Relaxed structures from a DFT study of the coincidence interface of RhAl(110) with O-terminated α-quartz SiO2(0001)

They can include metastable forms and reference structures, such as a clean host or a free molecule. Learned potentials proposed many of the starting structures, and made any amorphous part.

A slab (Al42O72Rh42Si30), relaxed in r2SCAN with the first 18 atoms held:
186
Lattice="0 8.4245 0 -14.8926 0 0 0 0 30.2454" pbc="T T F"
Si -10.457 2.583 23.079
Si -5.493 2.583 23.079
Si -0.529 2.583 23.079
Si -12.94 6.795 23.079
Si -7.975 6.795 23.079
Si -3.011 6.795 23.079
O -11.931 2.348 23.718
O -6.967 2.348 23.718
O -2.003 2.348 23.718
O -14.413 6.56 23.718
O -9.449 6.56 23.718
O -4.485 6.56 23.718
O -14.413 3.079 24.245
O -9.449 3.079 24.245
O -4.485 3.079 24.245
O -11.931 7.292 24.245
O -6.967 7.292 24.245
O -2.003 7.292 24.245
Al -12.435 2.817 6.182
Al -9.414 2.818 6.185
Al -6.421 2.826 6.213
Al -3.453 2.825 6.245
Al -0.518 2.82 6.228
Al -12.437 7.032 6.197
Al -9.4 7.038 6.196
Al -6.415 7.038 6.219
Al -3.455 7.042 6.232
Al -0.529 7.037 6.222
Rh -10.926 0.713 6.317
Rh -7.921 0.715 6.337
Rh -13.925 4.929 6.339
Rh -10.914 4.929 6.292
Rh -7.914 4.93 6.336
Rh -13.924 0.707 6.36
Rh -4.939 0.727 6.376
Rh -1.981 0.725 6.402
Rh -4.94 4.934 6.367
Rh -1.987 4.933 6.4
Al -9.429 0.712 8.338
Rh -10.929 2.823 8.319
Al -12.411 4.917 8.298
Al -9.419 4.927 8.329
Rh -10.917 7.023 8.321
Al -12.421 0.711 8.35
Al -6.437 0.717 8.384
Al -3.453 0.717 8.431
Al -0.5 0.712 8.439
Rh -13.907 2.807 8.377
Rh -7.924 2.819 8.355
Rh -4.947 2.819 8.401
Rh -1.977 2.807 8.442
Al -6.423 4.934 8.375
Al -3.475 4.93 8.408
Al -0.506 4.918 8.402
Rh -13.927 7.029 8.376
Rh -7.916 7.039 8.369
Rh -1.987 7.048 8.447
Rh -4.937 7.053 8.395
Rh -10.931 0.705 10.377
Rh -7.939 0.705 10.435
Al -12.42 2.79 10.44
Al -9.459 2.828 10.365
Rh -13.862 4.913 10.405
Rh -10.947 4.918 10.381
Rh -7.923 4.924 10.414
Rh -4.957 4.938 10.445
Al -12.425 7.027 10.351
Al -9.42 7.009 10.408
Rh -13.893 0.689 10.496
Rh -4.923 0.725 10.499
Al -6.436 2.803 10.47
Al -3.478 2.847 10.51
Al -0.467 2.798 10.527
Rh -1.973 4.891 10.477
Al -6.38 7.046 10.482
Al -0.518 7.03 10.528
Rh -1.983 0.718 10.587
Al -3.465 7.009 10.553
Rh -8.029 2.794 12.342
Rh -10.985 7.144 12.317
Rh -10.907 2.686 12.364
Rh -7.923 7.076 12.383
Rh -13.855 2.852 12.48
Rh -4.966 3.054 12.52
Al -0.416 4.951 12.498
Rh -4.899 6.791 12.547
Rh -1.993 6.931 12.534
Rh -13.795 6.985 12.472
Rh -1.956 2.763 12.564
Rh -9.493 4.91 12.609
Rh -6.461 0.747 12.726
Al -0.443 0.587 12.846
Al -3.734 0.852 12.84
Al -12.164 4.903 12.833
Al -9.367 0.702 12.851
Al -6.723 4.952 12.888
Al -12.402 0.698 13.078
Al -3.828 4.87 13.937
Al -9.605 6.735 14.325
O -4.261 8.381 14.31
O -9.473 0.099 14.625
Al -6.533 2.566 14.601
O -6.959 4.397 14.647
O -2.324 4.171 14.725
O -12.394 4.863 14.715
O -0.338 0.731 14.786
O -12.682 1.195 14.79
Al -13.685 6.185 14.762
Al -1.528 2.162 14.902
O -4.7 5.479 15.378
O -0.245 5.645 15.503
O -7.726 1.798 15.566
Si -13.835 0.57 15.699
O -10.21 5.954 15.715
O -2.873 1.607 15.763
Si -3.811 0.322 15.853
Si -8.683 0.618 15.993
Si -1.389 4.683 15.983
Si -11.309 4.831 15.998
Si -6.014 4.79 15.957
O -13.26 7.442 16.126
O -5.593 3.196 16.266
O -0.68 3.175 16.279
O -10.638 3.42 16.334
O -2.996 7.492 16.438
O -7.903 7.704 16.449
O -5.033 0.767 16.85
O -14.297 1.134 17.135
O -9.8 1.058 17.057
O -6.951 5.404 17.089
O -2.243 5.154 17.236
O -12.337 5.266 17.175
Si -5.324 2.19 17.6
Si -10.301 2.485 17.646
Si -0.23 2.397 17.743
Si -12.843 6.706 17.692
Si -7.723 6.705 17.728
Si -2.875 6.575 17.767
O -6.69 2.176 18.416
O -11.673 2.286 18.439
O -4.106 2.805 18.44
O -9.174 6.436 18.363
O -4.321 6.367 18.415
O -14.24 6.597 18.414
O -1.604 2.123 18.476
O -9.133 3.127 18.542
O -11.654 7.407 18.488
O -14.111 3.255 18.605
O -6.74 7.345 18.805
O -1.844 7.275 18.767
Si -7.789 2.85 19.43
Si -2.795 2.753 19.42
Si -10.284 7.089 19.378
Si -12.761 2.9 19.478
Si -5.321 7.047 19.527
Si -0.436 7.078 19.541
O -4.762 0.048 19.994
O -9.786 0.072 19.955
O -2.395 4.218 19.955
O -12.29 4.307 20.047
O -7.268 4.272 19.968
O -14.855 0.076 20.087
O -13.024 1.805 20.605
O -8.021 1.818 20.624
O -0.545 5.935 20.641
O -10.523 6.048 20.565
O -3.002 1.784 20.661
O -5.478 6.01 20.725
Si -1.533 4.793 21.249
Si -13.906 0.633 21.303
Si -8.941 0.633 21.252
Si -3.941 0.627 21.293
Si -6.449 4.834 21.282
Si -11.385 4.873 21.285
O -5.534 3.642 21.824
O -0.605 3.608 21.793
O -10.464 3.684 21.835
O -12.971 7.862 21.811
O -8.025 7.877 21.828
O -3.013 7.874 21.841
O -9.942 1.22 22.346
O -2.503 5.418 22.347
O -14.848 1.202 22.447
O -4.948 1.21 22.379
O -12.363 5.436 22.405
O -7.462 5.419 22.365

A slab (Al42O72Rh42Si30), relaxed in r2SCAN with the first 18 atoms held:
186
Lattice="0 8.4245 0 -14.8926 0 0 0 0 30.2454" pbc="T T F"
Si -10.457 2.583 23.079
Si -5.493 2.583 23.079
Si -0.529 2.583 23.079
Si -12.94 6.795 23.079
Si -7.975 6.795 23.079
Si -3.011 6.795 23.079
O -11.931 2.348 23.718
O -6.967 2.348 23.718
O -2.003 2.348 23.718
O -14.413 6.56 23.718
O -9.449 6.56 23.718
O -4.485 6.56 23.718
O -14.413 3.079 24.245
O -9.449 3.079 24.245
O -4.485 3.079 24.245
O -11.931 7.292 24.245
O -6.967 7.292 24.245
O -2.003 7.292 24.245
Al -9.466 6.671 6.046
Al -12.468 2.449 6.063
Al -3.502 2.441 6.111
Al -0.552 2.44 6.1
Al -9.469 2.454 6.073
Al -6.473 2.454 6.091
Al -12.472 6.661 6.067
Al -6.473 6.664 6.073
Al -3.501 6.658 6.084
Al -0.559 6.653 6.08
Rh -13.959 0.332 6.233
Rh -10.973 0.349 6.205
Rh -4.99 0.345 6.229
Rh -7.976 0.352 6.205
Rh -13.957 4.552 6.217
Rh -10.96 4.563 6.186
Rh -7.972 4.559 6.213
Rh -4.991 4.553 6.231
Rh -2.022 0.337 6.252
Rh -2.03 4.539 6.25
Al -12.465 0.351 8.24
Al -9.481 0.363 8.217
Al -6.484 0.358 8.239
Rh -13.942 2.436 8.244
Rh -10.97 2.468 8.22
Rh -7.974 2.463 8.241
Al -12.451 4.553 8.2
Al -9.473 4.563 8.23
Al -6.477 4.558 8.25
Rh -13.962 6.656 8.247
Rh -10.962 6.667 8.205
Rh -7.986 6.678 8.211
Rh -4.989 6.667 8.246
Al -3.496 0.339 8.276
Al -0.544 0.336 8.295
Rh -4.991 2.444 8.261
Rh -2.024 2.429 8.305
Al -3.521 4.544 8.272
Al -0.546 4.538 8.266
Rh -2.028 6.648 8.268
Al -12.456 6.668 10.226
Al -6.507 6.697 10.244
Rh -10.975 0.367 10.279
Rh -7.997 0.373 10.299
Rh -4.978 0.366 10.327
Al -12.457 2.436 10.331
Al -9.487 2.489 10.288
Rh -13.918 4.533 10.288
Rh -5.008 4.531 10.327
Rh -2.015 4.531 10.34
Rh -10.99 4.574 10.309
Rh -7.975 4.577 10.311
Al -9.478 6.66 10.279
Rh -13.937 0.335 10.379
Rh -2.025 0.305 10.393
Al -6.468 2.442 10.358
Al -0.488 2.427 10.359
Al -3.517 2.465 10.415
Al -3.505 6.625 10.36
Al -0.556 6.652 10.351
Rh -7.983 6.746 12.233
Rh -11.016 6.814 12.22
Rh -10.941 2.412 12.265
Rh -1.975 2.355 12.333
Rh -8 2.497 12.267
Rh -13.85 6.612 12.282
Rh -5.05 6.553 12.259
Rh -13.865 2.536 12.368
Al -0.51 4.541 12.417
Rh -2.071 6.61 12.354
Rh -6.48 0.37 12.548
Rh -5.002 2.597 12.541
Rh -9.522 4.603 12.572
Al -0.561 0.215 12.75
Al -9.39 0.423 12.689
Al -3.776 0.334 12.805
Al -12.238 4.613 12.842
Al -6.672 4.658 12.789
Al -12.461 0.356 12.856
Al -3.296 3.133 14.231
Al -9.673 6.585 14.232
O -12.912 1.1 14.444
Al -3.965 6.238 14.426
O -0.416 0.148 14.519
O -9.422 8.379 14.505
Al -6.427 2.552 14.607
O -6.972 4.357 14.598
O -3.777 8.088 14.586
O -12.495 4.783 14.711
Al -13.762 6.136 14.679
O -2.808 4.769 14.888
O -0.437 5.754 15.24
O -7.662 1.692 15.423
Si -14.042 0.496 15.451
O -2.951 1.988 15.484
O -10.301 5.915 15.665
O -5.146 5.961 15.656
Si -8.677 0.557 15.873
Si -3.574 0.597 15.963
Si -11.413 4.816 15.996
Si -6.248 4.881 15.994
Si -1.519 4.888 16.006
O -13.317 7.441 16.026
O -10.735 3.414 16.338
O -5.595 3.358 16.281
O -0.797 3.513 16.397
O -7.937 7.67 16.443
O -4.953 0.962 16.77
O -14.475 1.26 16.786
O -9.813 1.066 16.891
O -2.694 8.054 16.873
O -7.292 5.279 17.129
O -12.434 5.305 17.155
O -2.243 5.531 17.268
Si -5.303 2.328 17.6
Si -10.329 2.439 17.594
Si -0.32 2.491 17.575
Si -12.96 6.761 17.615
Si -7.878 6.685 17.74
Si -2.845 6.859 17.965
O -9.346 6.49 18.341
O -14.39 6.678 18.304
O -1.626 2.097 18.421
O -11.661 2.194 18.439
O -6.67 2.226 18.395
O -4.085 2.926 18.44
O -4.363 6.58 18.382
O -9.143 3.068 18.479
O -11.807 7.447 18.489
O -14.111 3.114 18.552
O -6.853 7.295 18.801
O -1.931 7.296 19.183
Si -12.773 2.842 19.439
Si -7.82 2.831 19.401
Si -2.755 2.767 19.398
Si -10.438 7.122 19.379
Si -5.417 7.089 19.523
Si -0.397 7.085 19.623
O -2.308 4.217 19.943
O -9.893 0.083 19.97
O -7.347 4.249 19.992
O -12.31 4.268 19.993
O -14.745 0.069 20.114
O -4.905 0.085 20.056
O -8.042 1.76 20.561
O -3.042 1.779 20.614
O -10.63 6.065 20.558
O -12.973 1.83 20.658
O -0.375 5.885 20.675
O -5.509 5.973 20.659
Si -8.978 0.612 21.231
Si -1.461 4.804 21.239
Si -3.973 0.635 21.289
Si -13.848 0.657 21.341
Si -11.452 4.847 21.259
Si -6.475 4.817 21.267
O -5.551 3.63 21.811
O -0.583 3.591 21.798
O -10.5 3.69 21.835
O -8.06 7.855 21.806
O -3.049 7.886 21.849
O -12.909 7.891 21.851
O -2.45 5.454 22.311
O -9.927 1.227 22.356
O -4.935 1.214 22.416
O -12.425 5.416 22.388
O -7.449 5.42 22.376
O -14.829 1.197 22.471

A slab (Al43O72Rh43Si30), relaxed in r2SCAN with the first 18 atoms held:
188
Lattice="0 8.4245 0 -14.8926 0 0 0 0 30.2454" pbc="T T F"
Si -10.457 2.583 23.079
Si -5.493 2.583 23.079
Si -0.529 2.583 23.079
Si -12.94 6.795 23.079
Si -7.975 6.795 23.079
Si -3.011 6.795 23.079
O -11.931 2.348 23.718
O -6.967 2.348 23.718
O -2.003 2.348 23.718
O -14.413 6.56 23.718
O -9.449 6.56 23.718
O -4.485 6.56 23.718
O -14.413 3.079 24.245
O -9.449 3.079 24.245
O -4.485 3.079 24.245
O -11.931 7.292 24.245
O -6.967 7.292 24.245
O -2.003 7.292 24.245
Al -12.412 2.663 5.814
Al -9.402 2.661 5.825
Al -6.417 2.661 5.843
Al -12.408 6.874 5.826
Al -9.403 6.877 5.814
Al -6.414 6.871 5.841
Al -3.456 6.869 5.85
Al -0.507 6.869 5.84
Al -3.457 2.657 5.861
Al -0.495 2.659 5.851
Rh -10.903 4.774 5.947
Rh -13.902 0.553 5.97
Rh -10.91 0.556 5.95
Rh -7.908 0.556 5.961
Rh -4.938 0.552 5.992
Rh -1.976 0.552 5.985
Rh -13.9 4.769 5.973
Rh -7.913 4.767 5.973
Rh -4.942 4.764 5.993
Rh -1.976 4.759 5.997
Al -3.446 0.549 8.023
Al -12.408 0.56 7.975
Al -9.402 0.561 7.954
Al -6.423 0.557 8.017
Al -0.502 0.552 8.008
Rh -13.887 2.654 8.005
Rh -10.917 2.671 7.956
Rh -7.907 2.666 7.989
Rh -4.938 2.653 8.021
Rh -1.972 2.658 8.029
Al -12.399 4.767 7.966
Al -9.414 4.77 7.983
Al -6.418 4.764 8.021
Al -3.476 4.761 8.026
Al -0.489 4.76 8.021
Rh -13.904 6.876 7.997
Rh -10.904 6.876 7.971
Rh -7.918 6.873 7.982
Rh -4.936 6.872 8.026
Rh -1.979 6.861 8.014
Rh -10.913 0.583 10.001
Al -9.442 2.683 9.995
Al -12.412 6.877 10.005
Al -9.399 6.876 10.038
Al -6.444 6.898 10.05
Rh -13.901 0.548 10.093
Rh -1.966 0.527 10.073
Rh -7.928 0.583 10.056
Rh -4.903 0.56 10.11
Al -6.375 2.642 10.132
Al -12.393 2.665 10.091
Al -3.464 2.676 10.142
Al -0.455 2.652 10.102
Rh -4.954 4.738 10.114
Rh -13.87 4.761 10.063
Rh -10.929 4.762 10.052
Rh -7.926 4.761 10.065
Rh -1.976 4.766 10.075
Al -0.499 6.87 10.111
Al -3.457 6.843 10.157
Rh -8.015 2.65 11.997
Rh -7.925 6.899 12.035
Rh -10.937 7.002 11.98
Rh -10.835 2.547 12.147
Rh -1.954 2.542 12.088
Rh -13.822 2.7 12.111
Rh -5 6.718 12.088
Rh -13.859 6.8 12.073
Al -12.381 0.56 12.188
Al -0.576 4.709 12.192
Rh -1.93 6.929 12.196
Rh -6.411 0.534 12.336
Rh -4.867 2.743 12.307
Rh -9.47 4.84 12.362
Al -0.42 0.644 12.598
Al -6.602 4.769 12.619
Al -3.668 0.467 12.71
Al -9.302 0.594 12.663
Al -12.224 4.858 12.667
Al -9.74 6.669 14.07
Al -0.401 6.916 14.115
Al -6.573 2.437 14.15
Al -3.095 3.137 14.154
Rh -9.133 3.277 14.21
Al -3.764 6.324 14.257
O -14.822 0.188 14.468
Al -11.624 2.711 14.467
O -6.899 4.295 14.462
O -12.239 4.455 14.523
O -3.884 8.219 14.462
O -9.311 8.397 14.451
O -2.717 4.773 14.861
O -12.754 1.65 15.163
O -5.096 5.984 15.343
O -7.745 1.87 15.372
O -2.918 1.991 15.442
O -0.513 6.027 15.541
O -10.357 6.079 15.559
Si -13.839 0.634 15.753
Si -8.68 0.632 15.842
Si -6.149 4.908 15.849
Si -3.638 0.635 15.893
Si -11.455 4.985 15.892
Si -1.547 4.943 16.084
O -10.725 3.501 16.218
O -13.091 7.751 16.332
O -5.465 3.524 16.353
O -0.755 3.596 16.409
O -7.871 7.881 16.531
O -2.795 7.95 16.695
O -4.953 1.051 16.765
O -9.889 1.167 16.773
O -14.785 1.218 16.899
O -7.26 5.423 16.894
O -12.47 5.347 17.054
O -2.386 5.443 17.342
Si -5.349 2.425 17.575
Si -10.373 2.498 17.567
Si -0.44 2.552 17.628
Si -7.851 6.731 17.687
Si -12.952 6.795 17.655
Si -2.904 6.864 17.912
O -11.757 2.292 18.311
O -6.781 2.253 18.271
O -9.329 6.477 18.26
O -1.787 2.226 18.418
O -14.374 6.608 18.357
O -4.421 6.645 18.356
O -9.213 3.117 18.469
O -4.251 2.947 18.608
O -14.204 3.129 18.612
O -11.794 7.325 18.633
O -6.889 7.245 18.848
O -1.935 7.377 19.06
Si -7.847 2.849 19.359
Si -12.825 2.874 19.426
Si -10.374 7.055 19.392
Si -2.875 2.818 19.473
Si -5.439 7.093 19.545
Si -0.433 7.101 19.592
O -9.845 0.035 19.961
O -12.304 4.278 19.985
O -7.344 4.253 19.955
O -2.411 4.254 20.027
O -14.766 0.08 20.099
O -4.948 0.088 20.096
O -8.062 1.775 20.517
O -12.943 1.805 20.606
O -10.491 5.983 20.571
O -3.052 1.777 20.667
O -0.484 5.94 20.688
O -5.485 5.952 20.661
Si -8.964 0.614 21.224
Si -6.479 4.809 21.249
Si -3.987 0.624 21.311
Si -13.846 0.654 21.312
Si -11.424 4.84 21.252
Si -1.499 4.814 21.276
O -5.571 3.608 21.796
O -0.586 3.61 21.804
O -10.503 3.665 21.828
O -12.919 7.891 21.847
O -8.032 7.879 21.823
O -3.054 7.857 21.828
O -9.921 1.229 22.343
O -14.812 1.218 22.445
O -12.399 5.435 22.365
O -7.454 5.426 22.352
O -2.462 5.422 22.393
O -4.931 1.195 22.458

A slab (Al43O72Rh43Si30), relaxed in r2SCAN with the first 18 atoms held:
188
Lattice="0 8.4245 0 -14.8926 0 0 0 0 30.2454" pbc="T T F"
Si -10.457 2.583 23.079
Si -5.493 2.583 23.079
Si -0.529 2.583 23.079
Si -12.94 6.795 23.079
Si -7.975 6.795 23.079
Si -3.011 6.795 23.079
O -11.931 2.348 23.718
O -6.967 2.348 23.718
O -2.003 2.348 23.718
O -14.413 6.56 23.718
O -9.449 6.56 23.718
O -4.485 6.56 23.718
O -14.413 3.079 24.245
O -9.449 3.079 24.245
O -4.485 3.079 24.245
O -11.931 7.292 24.245
O -6.967 7.292 24.245
O -2.003 7.292 24.245
Al -12.428 2.468 6.015
Al -9.426 2.468 6.013
Al -6.423 2.469 6.028
Al -12.431 6.681 6.025
Al -9.421 6.686 6.008
Al -6.417 6.679 6.018
Al -3.44 6.679 6.032
Al -0.492 6.679 6.048
Rh -7.926 0.366 6.144
Al -3.431 2.462 6.052
Al -0.494 2.461 6.054
Rh -10.916 4.58 6.137
Rh -7.922 4.573 6.144
Rh -13.908 0.355 6.2
Rh -10.929 0.364 6.157
Rh -4.931 0.365 6.169
Rh -1.963 0.359 6.213
Rh -13.907 4.575 6.179
Rh -4.93 4.571 6.165
Rh -1.965 4.566 6.197
Al -12.413 0.367 8.206
Al -9.431 0.368 8.161
Al -6.429 0.362 8.177
Al -3.444 0.356 8.23
Rh -4.93 2.448 8.198
Rh -13.897 2.463 8.219
Rh -10.932 2.482 8.162
Rh -7.925 2.468 8.17
Al -12.406 4.575 8.159
Al -9.421 4.58 8.164
Al -6.423 4.573 8.168
Al -3.455 4.566 8.198
Al -0.486 4.566 8.226
Rh -13.904 6.682 8.224
Rh -10.924 6.681 8.165
Rh -7.925 6.688 8.153
Rh -4.925 6.691 8.182
Rh -1.969 6.671 8.24
Al -0.487 0.36 8.259
Rh -1.965 2.461 8.254
Rh -7.931 0.35 10.221
Rh -10.915 0.375 10.237
Al -9.466 2.491 10.186
Al -6.398 2.469 10.242
Rh -7.926 4.591 10.219
Rh -4.916 4.576 10.215
Al -12.406 6.695 10.247
Al -9.449 6.665 10.216
Al -6.4 6.674 10.21
Rh -4.932 0.343 10.31
Rh -13.885 0.353 10.337
Rh -1.975 0.369 10.341
Al -12.418 2.451 10.288
Al -3.467 2.462 10.348
Rh -1.971 4.545 10.307
Rh -13.866 4.579 10.264
Rh -10.948 4.589 10.253
Al -3.446 6.672 10.331
Al -0.502 6.681 10.335
Al -0.453 2.451 10.356
Rh -7.964 2.515 12.113
Rh -10.895 2.416 12.204
Rh -7.902 6.739 12.164
Rh -10.924 6.845 12.219
Rh -13.832 2.532 12.329
Rh -4.998 2.685 12.326
Rh -13.823 6.673 12.333
Rh -2.009 6.688 12.337
Rh -1.932 2.41 12.409
Al -0.428 4.585 12.38
Rh -4.968 6.407 12.352
Rh -9.482 4.618 12.477
Rh -6.475 0.433 12.557
Al -0.437 0.275 12.73
Al -9.315 0.447 12.707
Al -3.729 0.417 12.761
Al -12.185 4.624 12.775
Al -12.384 0.387 12.894
Al -3.242 4.463 12.901
Al -6.73 4.666 12.876
Al -9.279 6.59 14.237
Al -6.817 2.284 14.256
Rh -6.523 7.205 14.354
O -9.442 0.007 14.539
O -12.668 1.033 14.571
O -6.816 4.078 14.642
O -4.095 8.294 14.565
O -0.303 0.532 14.663
Al -1.439 1.988 14.73
O -12.369 4.777 14.677
Al -13.68 6.079 14.677
O -2.734 4.966 14.826
Al -3.859 6.438 14.755
O -0.255 5.668 15.48
O -10.094 5.842 15.548
Si -13.8 0.499 15.567
O -7.65 1.693 15.631
O -5.303 5.956 15.679
Si -8.708 0.545 15.929
O -2.596 1.52 15.917
Si -11.238 4.795 15.921
Si -1.48 4.786 15.918
Si -3.68 0.407 16.074
O -0.796 3.241 16.089
Si -6.213 4.669 16.06
O -13.239 7.402 16.069
O -10.607 3.372 16.297
O -7.908 7.61 16.386
O -3.102 7.31 16.46
O -5.349 3.421 16.567
O -14.295 1.231 16.918
O -4.894 0.874 17.007
O -9.816 0.994 16.997
O -7.363 5.165 17.065
O -12.212 5.299 17.121
O -2.15 5.11 17.341
Si -10.295 2.431 17.607
Si -0.237 2.475 17.571
Si -12.827 6.694 17.635
Si -7.819 6.597 17.702
Si -5.255 2.303 17.756
Si -2.834 6.474 17.9
O -14.235 6.554 18.35
O -1.534 2.178 18.436
O -11.673 2.252 18.393
O -14.071 3.291 18.434
O -9.268 6.508 18.353
O -6.662 2.182 18.482
O -9.134 3.05 18.526
O -11.72 7.451 18.501
O -4.263 6.281 18.552
O -4.055 2.809 18.661
O -6.703 7.2 18.673
O -1.8 7.327 18.749
Si -12.775 2.909 19.393
Si -10.361 7.131 19.398
Si -2.673 2.733 19.49
Si -7.806 2.837 19.45
Si -5.346 7.021 19.548
Si -0.375 7.078 19.511
O -4.793 0.043 19.979
O -14.785 0.072 20.034
O -9.839 0.1 19.98
O -2.312 4.206 20.015
O -12.296 4.307 19.988
O -7.327 4.276 19.988
O -13.06 1.846 20.549
O -8.035 1.809 20.647
O -0.511 5.964 20.633
O -10.563 6.057 20.561
O -2.858 1.686 20.673
O -5.562 6.039 20.773
Si -8.957 0.626 21.268
Si -3.923 0.612 21.27
Si -13.89 0.654 21.281
Si -6.498 4.824 21.306
Si -1.466 4.82 21.29
Si -11.419 4.859 21.259
O -5.555 3.645 21.822
O -0.531 3.643 21.824
O -10.497 3.673 21.818
O -3.042 7.821 21.806
O -12.957 7.894 21.823
O -8.036 7.855 21.806
O -4.915 1.238 22.342
O -14.864 1.211 22.405
O -9.939 1.208 22.378
O -12.402 5.434 22.371
O -7.503 5.39 22.4
O -2.458 5.42 22.376

A slab (Al43O72Rh43Si30), relaxed in r2SCAN with the first 18 atoms held:
188
Lattice="0 8.4245 0 -14.8926 0 0 0 0 30.2454" pbc="T T F"
Si -10.457 2.583 23.079
Si -5.493 2.583 23.079
Si -0.529 2.583 23.079
Si -12.94 6.795 23.079
Si -7.975 6.795 23.079
Si -3.011 6.795 23.079
O -11.931 2.348 23.718
O -6.967 2.348 23.718
O -2.003 2.348 23.718
O -14.413 6.56 23.718
O -9.449 6.56 23.718
O -4.485 6.56 23.718
O -14.413 3.079 24.245
O -9.449 3.079 24.245
O -4.485 3.079 24.245
O -11.931 7.292 24.245
O -6.967 7.292 24.245
O -2.003 7.292 24.245
Al -12.594 2.771 5.789
Al -9.592 2.765 5.827
Al -6.637 2.766 5.847
Al -3.699 2.762 5.822
Al -0.703 2.767 5.799
Al -12.593 6.976 5.803
Al -9.593 6.98 5.814
Al -6.635 6.973 5.841
Al -3.684 6.973 5.821
Al -0.716 6.973 5.799
Rh -14.1 0.664 5.905
Rh -11.099 0.659 5.936
Rh -2.2 0.656 5.924
Rh -14.097 4.874 5.917
Rh -11.092 4.877 5.934
Rh -2.195 4.867 5.945
Rh -8.114 0.661 5.975
Rh -5.163 0.658 5.981
Rh -8.121 4.867 5.989
Rh -5.164 4.868 5.98
Al -12.612 0.663 7.925
Al -0.724 0.652 7.916
Rh -14.097 2.766 7.938
Al -12.6 4.874 7.933
Rh -14.107 6.98 7.931
Al -9.604 0.664 7.959
Al -6.634 0.66 8.033
Al -3.656 0.651 7.986
Rh -11.112 2.781 7.952
Rh -8.115 2.766 8.023
Rh -5.149 2.754 8.016
Rh -2.196 2.765 7.96
Al -9.618 4.871 8.004
Al -6.62 4.866 8.026
Al -3.687 4.867 7.996
Al -0.7 4.871 7.958
Rh -11.101 6.969 7.962
Rh -8.121 6.976 7.999
Rh -5.14 6.978 8.012
Rh -2.19 6.962 7.973
Rh -2.17 0.621 10.011
Rh -14.135 0.657 9.961
Rh -11.129 0.669 9.961
Al -12.595 2.773 10.043
Al -9.657 2.786 10.044
Al -0.711 2.758 9.997
Rh -14.095 4.871 9.987
Rh -2.179 4.869 10.039
Al -12.62 6.976 9.985
Rh -8.16 0.655 10.095
Rh -5.093 0.659 10.098
Al -6.586 2.731 10.145
Al -3.658 2.776 10.117
Rh -5.142 4.837 10.1
Rh -11.151 4.868 10.078
Rh -8.115 4.867 10.082
Al -9.614 6.955 10.062
Al -6.609 6.998 10.052
Al -0.698 6.972 10.077
Al -3.646 6.943 10.151
Al -12.774 0.665 11.995
Rh -14.108 2.834 12.018
Rh -8.154 2.773 12.018
Rh -14.069 6.901 12.048
Rh -8.068 6.979 12.022
Rh -11.124 7.098 11.995
Rh -11.121 2.644 12.102
Rh -2.146 2.626 12.06
Rh -5.156 6.805 12.096
Al -0.778 4.814 12.166
Rh -2.106 7.058 12.212
Rh -6.579 0.634 12.309
Rh -5.034 2.848 12.284
Rh -9.608 4.86 12.314
Al -12.363 4.989 12.611
Al -3.86 0.581 12.697
Al -9.41 0.698 12.677
Al -6.772 4.889 12.661
Al -0.611 0.803 12.754
Rh -11.605 0.51 13.945
Al -12.856 2.778 14.05
Al -9.795 6.744 14.03
Al -6.757 2.591 14.145
Al -0.562 6.948 14.118
Al -3.247 3.154 14.172
Al -3.755 6.415 14.263
O -4.097 8.312 14.421
O -12.295 4.429 14.472
O -6.898 4.404 14.465
O -9.19 8.416 14.468
O -0.109 0.205 14.57
O -2.736 4.74 14.858
O -5.061 6.011 15.349
O -12.955 1.718 15.403
O -7.585 1.819 15.418
O -2.961 1.972 15.41
O -0.511 5.945 15.477
O -10.431 6.061 15.45
Si -14.02 0.586 15.875
Si -3.716 0.635 15.873
Si -8.579 0.667 15.885
Si -11.424 4.874 15.85
Si -6.122 4.938 15.856
Si -1.548 4.879 16.058
O -5.429 3.544 16.341
O -10.61 3.58 16.327
O -13.146 7.737 16.319
O -0.75 3.53 16.405
O -2.868 7.841 16.533
O -7.833 7.861 16.56
O -9.816 1.185 16.782
O -4.918 1.063 16.868
O -7.197 5.42 16.947
O -0.064 1.101 17.05
O -12.496 5.315 16.959
O -2.355 5.405 17.332
Si -10.356 2.526 17.549
Si -5.374 2.464 17.591
Si -12.94 6.731 17.616
Si -0.497 2.531 17.684
Si -7.825 6.722 17.711
Si -2.902 6.839 17.845
O -11.75 2.251 18.296
O -6.813 2.281 18.26
O -9.307 6.456 18.265
O -14.354 6.57 18.349
O -1.869 2.293 18.449
O -4.401 6.639 18.353
O -14.214 3.086 18.617
O -9.251 3.09 18.567
O -11.776 7.281 18.577
O -4.327 3.014 18.669
O -6.878 7.239 18.887
O -1.905 7.426 18.936
Si -12.805 2.84 19.4
Si -7.864 2.844 19.383
Si -10.369 7.038 19.372
Si -2.949 2.867 19.515
Si -5.418 7.082 19.55
Si -0.436 7.106 19.545
O -9.853 0.019 19.961
O -7.345 4.245 19.984
O -12.311 4.254 19.973
O -14.768 0.075 20.081
O -4.932 0.079 20.104
O -2.466 4.293 20.068
O -8.03 1.751 20.539
O -12.936 1.792 20.602
O -10.51 5.978 20.561
O -3.083 1.806 20.7
O -5.457 5.939 20.666
O -0.536 5.965 20.66
Si -8.968 0.606 21.216
Si -11.439 4.831 21.236
Si -3.992 0.624 21.323
Si -13.852 0.651 21.297
Si -6.466 4.808 21.254
Si -1.51 4.827 21.286
O -5.554 3.608 21.803
O -0.59 3.625 21.809
O -10.513 3.67 21.836
O -8.043 7.869 21.826
O -3.047 7.858 21.828
O -12.931 7.89 21.851
O -9.921 1.231 22.34
O -14.821 1.223 22.428
O -12.41 5.435 22.354
O -7.43 5.428 22.368
O -2.45 5.418 22.431
O -4.94 1.181 22.477
